Relaxed structures from a DFT study of B on Si's site at the 90° Shockley partial in Si (Fd-3m)

They can include metastable forms and reference structures, such as a clean host or a free molecule. Learned potentials proposed many of the starting structures, and made any amorphous part.

The defect in the dipole's cell (BSi575, charge +1), relaxed in r2SCAN:
576
Lattice="18.8602 -18.9094 0.0129 21.0645 18.9094 -0.0214 0 0 15.3992" pbc="T T T"
Si 19.639 -16.152 0.017
Si 21.831 -15.351 0.019
Si 15.066 -13.005 0.013
Si 21.738 -12.991 0.013
Si 17.288 -12.209 0.015
Si 23.926 -12.162 0.011
Si 10.55 -9.87 0.016
Si 17.261 -9.84 0.012
Si 23.904 -9.818 0.008
Si 19.487 -9.055 0.011
Si 19.521 -6.691 0.013
Si 26.137 -6.695 0
Si 8.262 -5.888 0.009
Si 15.071 -5.898 0.005
Si 21.749 -5.903 0.008
Si 28.348 -5.922 0.01
Si 28.453 -3.58 0.01
Si 15.171 -3.531 0.006
Si 21.861 -3.541 0.012
Si 3.677 -2.761 0.019
Si 17.445 -2.756 0.006
Si 24.098 -2.755 0.001
Si 17.742 -0.404 0.015
Si 1.08 0.392 0.026
Si 19.981 0.396 -0.005
Si 20.264 2.748 0.007
Si 34.009 2.682 0.003
Si 7.343 2.79 0.001
Si 13.747 2.896 0.017
Si 29.336 3.426 0.046
Si 22.514 3.54 0.005
Si 36.218 3.537 0
Si 15.955 3.61 0.007
Si 29.364 5.823 0.023
Si 16.016 5.948 0.009
Si 22.622 5.901 0.004
Si 31.61 6.638 -0.002
Si 18.228 6.712 0.003
Si 24.867 6.674 0.006
Si 24.897 9.042 0.003
Si 18.247 9.061 0.004
Si 20.458 9.847 -0.002
Si 27.132 9.823 0.014
Si 13.84 9.873 0.006
Si 13.793 12.216 0.008
Si 20.419 12.206 -0.006
Si 27.106 12.2 0.001
Si 16.009 12.95 -0.01
Si 22.631 12.991 -0.006
Si 22.527 15.352 -0.009
Si 3.345 -0.401 0.079
Si 7.631 0.426 0.072
Si 13.353 0.613 0.264
Si 31.138 -0.689 0.61
Si 11.138 0.617 1.255
Si 33.332 -0.623 1.648
Si 11.721 -3.428 1.807
Si 10.581 2.869 1.76
Si 16.317 -16.152 1.938
Si 18.523 -15.351 1.942
Si 18.42 -12.991 1.937
Si 25.026 -12.959 1.923
Si 13.894 -12.261 1.936
Si 20.63 -12.201 1.936
Si 13.893 -9.867 1.929
Si 20.599 -9.841 1.933
Si 27.191 -9.816 1.907
Si 16.132 -9.066 1.938
Si 29.41 -9.086 1.924
Si 9.433 -9.046 1.942
Si 22.809 -9.042 1.933
Si 29.405 -6.767 1.925
Si 16.168 -6.688 1.941
Si 22.841 -6.689 1.933
Si 9.437 -6.641 1.93
Si 18.414 -5.908 1.938
Si 25.058 -5.908 1.923
Si 11.689 -5.827 1.869
Si 25.172 -3.556 1.919
Si 4.831 -3.539 1.948
Si 18.523 -3.541 1.943
Si 33.744 -2.911 1.92
Si 20.775 -2.753 1.932
Si 27.399 -2.792 1.935
Si 14.06 -2.702 1.91
Si 21.053 -0.399 1.914
Si 27.621 -0.435 1.878
Si 23.325 0.386 1.862
Si 37.699 0.395 1.907
Si 23.626 2.738 1.919
Si 4.077 2.758 1.933
Si 16.969 2.759 1.937
Si 32.733 3.372 1.921
Si 19.196 3.545 1.933
Si 25.92 3.484 1.913
Si 6.231 3.606 1.905
Si 12.715 3.734 1.921
Si 32.721 5.79 1.917
Si 19.3 5.903 1.93
Si 25.993 5.863 1.921
Si 12.736 6.042 1.93
Si 21.525 6.694 1.928
Si 8.346 6.77 1.863
Si 14.947 6.759 1.928
Si 28.27 9.024 1.938
Si 14.943 9.094 1.93
Si 21.558 9.057 1.927
Si 23.784 9.841 1.926
Si 17.152 9.852 1.927
Si 17.109 12.195 1.922
Si 23.756 12.208 1.923
Si 19.305 12.988 1.919
Si 25.981 13.002 1.926
Si 19.179 15.341 1.898
Si 21.378 16.137 1.908
Si 21.072 18.499 1.92
Si 31.603 -5.999 2.009
Si 31.555 -3.676 2.011
Si 7.057 -2.71 1.956
Si 14.532 -0.373 2.011
Si 4.478 0.409 1.999
Si 16.75 0.402 1.963
Si 30.392 2.613 2.018
Si 28.254 6.624 1.96
Si 6.791 -0.344 2.106
Si 29.832 0.294 2.287
Si 11.235 -0.343 3.463
Si 34.243 0.327 3.664
Si 9.472 3.683 3.696
Si 26.094 -9.068 3.839
Si 12.777 -9.037 3.846
Si 12.794 -6.636 3.825
Si 28.316 -6.038 3.85
Si 21.866 -3.547 3.85
Si 24.097 -2.762 3.841
Si 10.66 -2.651 3.754
Si 24.305 -0.406 3.822
Si 36.556 -0.42 3.78
Si 1.098 0.399 3.843
Si 26.523 0.363 3.77
Si 33.981 2.694 3.824
Si 13.687 2.785 3.828
Si 22.528 3.536 3.845
Si 36.206 3.525 3.833
Si 22.633 5.902 3.849
Si 9.451 6.008 3.766
Si 24.881 6.678 3.844
Si 18.236 9.041 3.849
Si 24.914 9.056 3.846
Si 20.446 9.837 3.85
Si 20.411 12.197 3.845
Si 27.149 12.247 3.847
Si 22.621 12.981 3.844
Si 22.505 15.34 3.835
Si 18.098 16.142 3.834
Si 19.644 -16.15 3.867
Si 21.834 -15.347 3.869
Si 15.061 -13.016 3.856
Si 21.733 -12.993 3.862
Si 17.286 -12.218 3.86
Si 23.928 -12.196 3.857
Si 10.549 -9.879 3.862
Si 17.263 -9.85 3.858
Si 23.892 -9.85 3.856
Si 19.488 -9.062 3.857
Si 19.525 -6.699 3.857
Si 26.099 -6.74 3.85
Si 15.055 -5.872 3.864
Si 21.75 -5.905 3.855
Si 8.324 -5.809 3.864
Si 28.338 -3.731 3.862
Si 34.803 -3.614 3.877
Si 15.132 -3.494 3.872
Si 8.31 -3.393 3.855
Si 3.649 -2.772 3.861
Si 17.426 -2.743 3.869
Si 3.331 -0.41 3.868
Si 17.728 -0.39 3.925
Si 13.432 0.427 3.902
Si 20 0.394 3.873
Si 20.277 2.749 3.856
Si 26.991 2.691 3.874
Si 7.297 2.89 3.857
Si 15.901 3.562 3.855
Si 29.36 5.804 3.909
Si 15.99 5.918 3.854
Si 31.609 6.624 3.851
Si 18.209 6.689 3.852
Si 11.645 6.777 3.852
Si 11.638 9.097 3.858
Si 13.857 9.825 3.876
Si 27.154 9.853 3.856
Si 13.835 12.147 3.905
Si 16.02 12.954 3.862
Si 30.477 -2.877 3.992
Si 29.331 3.4 3.967
Si 7.703 0.6 4.123
Si 29.915 -0.631 4.511
Si 9.907 0.605 5.124
Si 27.704 -0.617 5.517
Si 10.448 2.85 5.629
Si 11.711 -3.437 5.739
Si 33.414 -0.434 5.706
Si 37.692 0.39 5.7
Si 8.359 6.749 5.715
Si 21.096 18.507 5.741
Si 16.294 -16.159 5.784
Si 18.506 -15.362 5.79
Si 18.41 -13 5.788
Si 25.024 -12.946 5.796
Si 13.938 -12.213 5.782
Si 20.621 -12.211 5.788
Si 20.588 -9.852 5.786
Si 13.915 -9.836 5.769
Si 27.196 -9.827 5.761
Si 9.432 -9.055 5.788
Si 16.15 -9.051 5.781
Si 22.797 -9.061 5.78
Si 29.404 -9.061 5.794
Si 9.436 -6.652 5.785
Si 16.183 -6.682 5.778
Si 22.822 -6.712 5.783
Si 29.399 -6.739 5.803
Si 31.606 -5.995 5.842
Si 18.428 -5.906 5.781
Si 25.034 -5.943 5.776
Si 11.682 -5.836 5.763
Si 4.81 -3.555 5.78
Si 25.101 -3.606 5.78
Si 18.544 -3.545 5.781
Si 27.311 -2.898 5.77
Si 20.799 -2.753 5.781
Si 33.701 -2.797 5.783
Si 7.024 -2.713 5.771
Si 14.019 -2.696 5.818
Si 21.074 -0.401 5.792
Si 4.316 0.403 5.822
Si 16.59 0.412 5.846
Si 23.314 0.398 5.772
Si 23.608 2.749 5.781
Si 4.078 2.769 5.783
Si 16.954 2.758 5.785
Si 19.191 3.539 5.776
Si 25.882 3.519 5.78
Si 32.857 3.498 5.783
Si 6.239 3.627 5.8
Si 12.661 3.586 5.755
Si 12.704 5.932 5.764
Si 19.297 5.9 5.778
Si 25.978 5.887 5.779
Si 32.782 5.872 5.773
Si 28.236 6.649 5.808
Si 14.916 6.701 5.785
Si 21.525 6.686 5.773
Si 14.935 9.041 5.8
Si 21.556 9.05 5.774
Si 28.263 9.038 5.786
Si 17.146 9.816 5.777
Si 23.783 9.83 5.772
Si 17.118 12.159 5.773
Si 23.75 12.198 5.768
Si 19.306 12.985 5.77
Si 25.973 12.989 5.77
Si 19.204 15.345 5.764
Si 21.398 16.142 5.765
Si 31.571 -3.674 5.896
Si 6.526 -0.377 5.883
Si 14.268 -0.333 5.948
Si 30.633 2.665 5.885
Si 31.228 0.358 6.167
Si 9.815 -0.375 7.311
Si 26.791 0.324 7.539
Si 10.409 -2.684 7.596
Si 24.468 -0.411 7.642
Si 34.514 0.365 7.598
Si 9.468 3.676 7.588
Si 9.443 5.999 7.643
Si 19.637 -16.153 7.717
Si 21.83 -15.352 7.719
Si 15.068 -13.001 7.713
Si 21.737 -12.992 7.713
Si 17.291 -12.206 7.715
Si 23.925 -12.163 7.712
Si 10.551 -9.872 7.716
Si 17.263 -9.838 7.712
Si 23.902 -9.819 7.709
Si 12.785 -9.057 7.696
Si 19.489 -9.053 7.711
Si 26.111 -9.036 7.687
Si 12.816 -6.671 7.674
Si 19.524 -6.689 7.712
Si 26.135 -6.695 7.703
Si 8.262 -5.888 7.708
Si 15.071 -5.898 7.704
Si 21.753 -5.901 7.709
Si 28.349 -5.928 7.727
Si 28.394 -3.583 7.737
Si 34.794 -3.633 7.689
Si 8.184 -3.514 7.697
Si 15.172 -3.53 7.704
Si 21.872 -3.54 7.715
Si 3.672 -2.763 7.722
Si 17.447 -2.755 7.703
Si 24.113 -2.756 7.711
Si 17.743 -0.403 7.713
Si 36.722 -0.413 7.659
Si 1.078 0.391 7.728
Si 19.983 0.396 7.695
Si 20.264 2.748 7.706
Si 27.031 2.686 7.668
Si 34.011 2.698 7.713
Si 7.342 2.788 7.701
Si 13.747 2.897 7.717
Si 22.515 3.54 7.704
Si 36.222 3.542 7.703
Si 15.954 3.614 7.71
Si 29.366 5.815 7.723
Si 22.622 5.901 7.703
Si 16.013 5.953 7.716
Si 31.611 6.635 7.699
Si 11.648 6.745 7.684
Si 18.228 6.712 7.704
Si 24.867 6.673 7.705
Si 24.897 9.042 7.702
Si 11.644 9.068 7.693
Si 18.247 9.06 7.708
Si 13.851 9.835 7.727
Si 20.457 9.848 7.7
Si 27.132 9.821 7.711
Si 20.419 12.207 7.698
Si 27.106 12.199 7.699
Si 16.021 12.941 7.688
Si 22.631 12.991 7.696
Si 22.521 15.352 7.697
Si 18.096 16.13 7.69
Si 3.343 -0.402 7.78
Si 7.63 0.425 7.772
Si 29.341 3.414 7.752
Si 13.821 12.168 7.763
Si 30.609 -2.866 7.888
Si 13.352 0.614 7.964
Si 31.141 -0.618 8.357
Si 11.137 0.617 8.955
Si 33.343 -0.617 9.359
Si 11.721 -3.428 9.505
Si 10.581 2.869 9.461
Si 16.317 -16.151 9.642
Si 18.523 -15.351 9.643
Si 18.42 -12.991 9.638
Si 25.027 -12.958 9.623
Si 13.894 -12.261 9.637
Si 20.63 -12.2 9.636
Si 13.893 -9.867 9.629
Si 20.6 -9.841 9.633
Si 27.192 -9.814 9.609
Si 16.132 -9.066 9.638
Si 29.411 -9.084 9.629
Si 9.434 -9.046 9.641
Si 22.81 -9.041 9.635
Si 29.409 -6.764 9.643
Si 16.168 -6.687 9.641
Si 22.843 -6.688 9.634
Si 9.438 -6.641 9.629
Si 18.415 -5.908 9.636
Si 25.061 -5.906 9.629
Si 11.689 -5.827 9.568
Si 25.178 -3.554 9.644
Si 4.831 -3.539 9.648
Si 18.524 -3.541 9.641
Si 33.739 -2.909 9.638
Si 20.776 -2.753 9.63
Si 14.06 -2.702 9.608
Si 21.055 -0.399 9.614
Si 27.629 -0.433 9.586
Si 23.328 0.386 9.564
Si 37.7 0.396 9.616
Si 23.627 2.738 9.619
Si 4.077 2.758 9.633
Si 16.969 2.759 9.637
Si 32.731 3.373 9.634
Si 19.196 3.545 9.633
Si 25.92 3.484 9.615
Si 6.231 3.607 9.605
Si 12.715 3.734 9.622
Si 32.72 5.791 9.621
Si 19.3 5.903 9.63
Si 25.993 5.862 9.621
Si 12.736 6.043 9.634
Si 21.525 6.694 9.627
Si 8.347 6.771 9.563
Si 14.947 6.76 9.642
Si 28.27 9.024 9.636
Si 21.558 9.057 9.627
Si 23.784 9.841 9.625
Si 17.151 9.853 9.631
Si 17.108 12.197 9.634
Si 23.757 12.208 9.623
Si 19.304 12.989 9.624
Si 25.982 13.002 9.625
Si 19.177 15.341 9.631
Si 21.376 16.137 9.622
Si 21.073 18.499 9.625
Si 31.607 -5.994 9.732
Si 27.406 -2.79 9.686
Si 7.057 -2.71 9.655
Si 14.532 -0.373 9.71
Si 4.478 0.41 9.699
Si 16.75 0.402 9.662
Si 30.388 2.617 9.74
Si 28.254 6.624 9.658
Si 14.943 9.095 9.663
Si 6.791 -0.344 9.806
Si 31.555 -3.672 9.865
Si 29.828 0.299 10.046
Si 11.236 -0.343 11.162
Si 34.232 0.314 11.39
Si 9.473 3.687 11.396
Si 26.098 -9.063 11.541
Si 12.777 -9.035 11.545
Si 12.794 -6.635 11.524
Si 10.661 -2.651 11.453
Si 24.308 -0.405 11.525
Si 36.548 -0.421 11.486
Si 1.101 0.4 11.545
Si 26.53 0.361 11.48
Si 33.979 2.685 11.533
Si 13.687 2.784 11.528
Si 22.528 3.537 11.544
Si 36.203 3.523 11.536
Si 22.634 5.903 11.548
Si 9.454 6.013 11.467
Si 24.881 6.678 11.543
Si 24.914 9.056 11.545
Si 20.41 12.196 11.549
Si 27.149 12.247 11.546
Si 22.621 12.981 11.546
Si 22.51 15.34 11.541
Si 19.646 -16.149 11.568
Si 21.836 -15.346 11.569
Si 15.06 -13.018 11.557
Si 21.735 -12.992 11.562
Si 17.284 -12.219 11.56
Si 23.93 -12.193 11.557
Si 10.549 -9.876 11.562
Si 17.261 -9.851 11.558
Si 23.896 -9.848 11.557
Si 19.487 -9.063 11.557
Si 19.523 -6.699 11.556
Si 26.104 -6.736 11.554
Si 28.32 -6.027 11.567
Si 15.055 -5.872 11.563
Si 21.748 -5.905 11.555
Si 8.325 -5.808 11.563
Si 28.408 -3.723 11.596
Si 34.743 -3.602 11.631
Si 15.131 -3.494 11.57
Si 21.858 -3.548 11.552
Si 8.311 -3.393 11.553
Si 3.653 -2.771 11.563
Si 24.086 -2.761 11.55
Si 17.424 -2.743 11.567
Si 3.333 -0.409 11.57
Si 17.728 -0.391 11.623
Si 13.433 0.426 11.602
Si 20 0.394 11.572
Si 20.277 2.748 11.555
Si 26.991 2.692 11.577
Si 7.299 2.893 11.556
Si 15.903 3.559 11.557
Si 29.358 5.815 11.612
Si 15.992 5.914 11.56
Si 31.609 6.629 11.552
Si 18.21 6.69 11.553
Si 11.647 6.783 11.554
Si 18.236 9.043 11.552
Si 11.642 9.104 11.564
Si 20.447 9.837 11.551
Si 13.847 9.867 11.597
Si 27.154 9.854 11.553
Si 16.004 12.966 11.561
Si 18.056 16.138 11.557
Si 29.325 3.417 11.676
Si 13.805 12.201 11.666
Si 7.704 0.601 11.822
Si 30.589 -2.968 11.953
Si 29.939 -0.688 12.25
Si 9.908 0.606 12.823
Si 27.712 -0.634 13.222
Si 10.449 2.851 13.328
Si 11.712 -3.437 13.439
Si 33.372 -0.496 13.406
Si 37.691 0.389 13.4
Si 8.369 6.767 13.415
Si 21.095 18.507 13.44
Si 16.295 -16.16 13.484
Si 18.507 -15.362 13.49
Si 18.409 -13.001 13.488
Si 25.032 -12.936 13.496
Si 13.938 -12.211 13.482
Si 20.62 -12.212 13.487
Si 20.587 -9.853 13.485
Si 13.915 -9.834 13.469
Si 27.216 -9.804 13.461
Si 9.432 -9.052 13.488
Si 16.149 -9.051 13.48
Si 22.796 -9.062 13.479
Si 29.426 -9.018 13.494
Si 9.436 -6.651 13.485
Si 16.182 -6.682 13.478
Si 22.819 -6.714 13.482
Si 29.458 -6.687 13.503
Si 18.426 -5.907 13.48
Si 25.029 -5.946 13.476
Si 11.683 -5.835 13.462
Si 4.815 -3.555 13.48
Si 25.097 -3.611 13.479
Si 18.538 -3.545 13.481
Si 27.308 -2.913 13.473
Si 33.443 -2.898 13.493
Si 20.788 -2.753 13.479
Si 7.028 -2.711 13.47
Si 14.02 -2.696 13.518
Si 21.071 -0.401 13.49
Si 4.32 0.406 13.521
Si 16.591 0.408 13.545
Si 23.31 0.4 13.471
Si 4.083 2.774 13.482
Si 16.956 2.753 13.485
Si 23.606 2.751 13.48
Si 19.192 3.538 13.476
Si 25.88 3.522 13.48
Si 32.854 3.502 13.484
Si 6.244 3.634 13.5
Si 12.661 3.587 13.454
Si 12.705 5.932 13.463
Si 19.298 5.9 13.477
Si 25.977 5.889 13.479
Si 32.782 5.875 13.473
Si 14.915 6.706 13.484
Si 21.527 6.685 13.473
Si 28.233 6.658 13.508
Si 14.931 9.048 13.499
Si 21.558 9.049 13.473
Si 28.262 9.044 13.486
Si 17.143 9.823 13.476
Si 23.785 9.83 13.471
Si 17.107 12.167 13.472
Si 23.752 12.197 13.467
Si 19.299 12.986 13.47
Si 25.975 12.989 13.469
Si 19.197 15.346 13.463
Si 21.394 16.143 13.464
Si 31.602 -5.715 13.55
B 31.574 -3.675 13.599
Si 6.528 -0.376 13.583
Si 14.269 -0.334 13.647
Si 30.629 2.678 13.586
Si 31.222 0.379 13.873
Si 9.815 -0.375 15.01
Si 26.787 0.322 15.231
Si 34.743 -3.627 15.34
Si 30.717 -2.956 15.334
Si 10.41 -2.683 15.296
Si 24.463 -0.411 15.338
Si 34.497 0.341 15.274
Si 9.469 3.678 15.286
Si 9.445 6.002 15.341
Si 12.785 -9.056 15.396
Si 26.113 -9.033 15.384
Si 12.816 -6.67 15.374
Si 8.185 -3.514 15.398
Si 36.711 -0.416 15.353
Si 27.029 2.685 15.365
Si 11.65 6.75 15.381
Si 11.646 9.073 15.386
Si 18.059 16.128 15.367
